Relaxed crystal structures

FeNi2 (P-3m1), relaxed in r2SCAN:
{"group": "P-3m1", "cell": {"a": 2.491, "c": 6.116}, "sites": [["Fe", "1a", 0, 0, 0], ["Ni", "2d", "1/3", "2/3", 0.3331]]}

Fe5Ni7 (C2/m), relaxed in r2SCAN:
{"group": "C2/m", "cell": {"a": 8.662, "b": 5, "c": 6.146, "beta": 90.08}, "sites": [["Fe", "2a", 0, 0, 0], ["Ni", "2b", 0, 0.5, 0], ["Fe", "4e", 0.25, 0.25, 0], ["Fe", "4i", 0.336, 0, 0.3398], ["Ni", "4i", 0.8359, 0, 0.3372], ["Ni", "8j", 0.0833, 0.2494, 0.3309]]}

FeNi2 (P2/m), relaxed in r2SCAN:
{"group": "P2/m", "cell": {"a": 4.316, "b": 2.494, "c": 12.204, "beta": 90.09}, "sites": [["Fe", "2m", 0.1609, 0, 0.0831], ["Fe", "2m", 0.5053, 0, 0.2514], ["Ni", "2m", 0.8314, 0, 0.4167], ["Ni", "2n", 0.6621, 0.5, 0.0847], ["Ni", "2n", 0.0022, 0.5, 0.2529], ["Ni", "2n", 0.3293, 0.5, 0.4177]]}

Fe5Ni4 (C2/m), relaxed in r2SCAN:
{"group": "C2/m", "cell": {"a": 4.417, "b": 7.471, "c": 6.176, "beta": 92.38}, "sites": [["Fe", "2a", 0, 0, 0], ["Fe", "4g", 0, 0.3316, 0], ["Fe", "4i", 0.3168, 0, 0.3412], ["Ni", "8j", 0.3259, 0.3305, 0.333]]}

FeNi2 (I4/mmm), relaxed in r2SCAN:
{"group": "I4/mmm", "cell": {"a": 2.501, "c": 10.496}, "sites": [["Fe", "2a", 0, 0, 0], ["Ni", "4e", 0, 0, 0.332]]}

Fe4Ni5 (C2/m), relaxed in r2SCAN:
{"group": "C2/m", "cell": {"a": 4.431, "b": 7.438, "c": 6.099, "beta": 90.73}, "sites": [["Ni", "2a", 0, 0, 0], ["Fe", "4g", 0, 0.3339, 0], ["Fe", "4i", 0.317, 0, 0.3387], ["Ni", "8j", 0.33, 0.3315, 0.3304]]}

FeNi2 (Pmma), relaxed in r2SCAN:
{"group": "Pmma", "cell": {"a": 15.002, "b": 3.51, "c": 4.995}, "sites": [["Fe", "2a", 0, 0, 0], ["Fe", "2f", 0.25, 0.5, 0.2454], ["Fe", "4j", 0.0845, 0.5, 0.7436], ["Ni", "2c", 0, 0, 0.5], ["Ni", "2f", 0.25, 0.5, 0.7467], ["Ni", "4i", 0.1671, 0, 0.4973], ["Ni", "4i", 0.1672, 0, 0.9951], ["Ni", "4j", 0.0839, 0.5, 0.248]]}
